Relaxed surfaces of ReN2Be3O3H (Pm)

Miller indices refer to the conventional cell with roughly a = 4.8 Å, b = 2.8 Å, c = 23.4 Å, beta = 90.0°. A slab's termination, or an adsorbate's site, needn't be the most stable one. Unless it was free, the lattice is the bulk crystal's, which may come from another functional.

A (001) slab (12 Be, 4 H, 8 N, 12 O and 4 Re atoms), relaxed in r2SCAN+rVV10 with the first 26 atoms held:
40
Lattice="2.7583 0 0 0 4.778 0 0 0 37.2564" pbc="T T F"
H 1.379 3.975 11.886
H 0 1.579 12.403
O 0 1.582 13.436
O 1.379 3.98 13.483
Be 0 3.241 13.946
Be 1.379 0.737 13.958
O 1.379 0.801 15.594
O 0 3.176 15.607
Be 0 1.597 16.123
Be 1.379 3.972 16.112
O 0 1.589 17.764
O 1.379 3.98 17.761
Be 1.379 0.792 18.279
Be 0 3.184 18.277
O 1.379 0.793 19.924
O 0 3.183 19.923
Be 0 1.59 20.439
Be 1.379 3.979 20.439
O 0 1.591 22.085
O 1.379 3.979 22.084
Be 1.379 0.793 22.599
Be 0 3.183 22.601
O 1.379 0.792 24.244
O 0 3.184 24.248
Be 0 1.589 24.745
Be 1.379 3.98 24.755
H 0 1.568 7.315
N 0 1.58 8.327
N 1.379 3.959 8.34
Re 1.379 0.767 9.564
Re 0 3.175 9.574
N 0 1.565 10.795
N 1.379 3.97 10.82
N 0 1.585 26.444
N 1.379 3.988 26.474
Re 0 0.021 27.708
Re 1.379 2.369 27.704
N 0 1.59 28.947
N 1.379 3.979 28.937
H 1.379 4 29.949
